Ca4TaNbN6 (C2)

This crystal was modelled from Mg2TaN3 (C2/m; itself a constructed crystal) by replacing 50% of the Ta by Nb in an ordered pattern, then replacing Mg by Ca.

Method
Our DFT code relaxed the cell in r2SCAN, with our DFT code's soft PAW datasets, plane waves to 500 eV, Gaussian smearing of 0.02 eV. A copy was also relaxed with the hybrid HSE06 (VASP) and PBEsol (our DFT code).

Computing times, on virtual CPUs of a shared AMD EPYC server
Method | k-points | One run
r2SCAN (our DFT code) | 6×6×5 | 98 s on 1 CPU
PBEsol (our DFT code) | 6×6×5 | 59 s on 1 CPU
mBEEF (VASP) | 6×6×5 | not given
r2SCAN+D3(BJ)-ATM+SOC (our DFT code) | 6×6×5 | 2.1 min on 2 CPUs
HISS (our DFT code) | 3×3×3 | 79 s on 1 CPU
HSE06 (VASP) | 3×3×3 | not given
One run is the wall time to compute the 12-atom cell from scratch, at fixed geometry with those k-points, plus any analysis of its bands, orbitals and charges, which differs between methods. Semilocal runs correct the energies, forces and stresses of HISS (our DFT code) and HSE06 (VASP) for a coarse k-mesh, and a single run's time leaves them out.

A machine-learned potential finds that this structure, once disturbed, distorts and gains at least 10 meV per atom. The HSE06 k-mesh is coarse, which can put its gap about 0.05 eV off. A review of the runs doubts the band gap, harmonic-mean electron mass and harmonic-mean hole mass from mBEEF (VASP), as this method may have relaxed the cell to another structure than the given one.

Structure
The crystal is monoclinic (C2). Its primitive cell in POSCAR format:
Ca4TaNbN6
1.0
2.8374 -4.9157 -0.0008
2.8374 4.9157 -0.0008
-1.9118 0 5.5359
N Ca Nb Ta
6 4 1 1
Direct
0.2087 0.2024 0.7147
0.7976 0.7913 0.2853
0.0621 0.4283 0.2869
0.9377 0.5697 0.7122
0.5717 0.9379 0.7131
0.4303 0.0623 0.2878
0.999 0.001 0
0.4984 0.5016 0.5
0.6645 0.3355 0
0.3365 0.6635 0
0.8289 0.1711 0.5
0.1648 0.8352 0.5

Stability
At 0 K, r2SCAN finds it unstable, with imaginary vibration at the zone centre (down to 114i cm⁻¹).

Properties
Property | r2SCAN | HSE06 | PBEsol
Band gap (eV) | 1.17 | 1.92 | 0.71
Formation energy (eV/atom) | −1.408 | −1.256 | −1.320
Volume per atom (Å³) | 12.87 | 12.86 | 12.62
Harmonic-mean electron mass (m_e) | 0.382 | 0.412 | 0.322
Harmonic-mean hole mass (m_e) | 0.56 | 1.01 | 0.53
Long-wavelength refractive index | 2.91 | n/a | n/a

In r2SCAN the gap is indirect; the valence edge is mainly N p.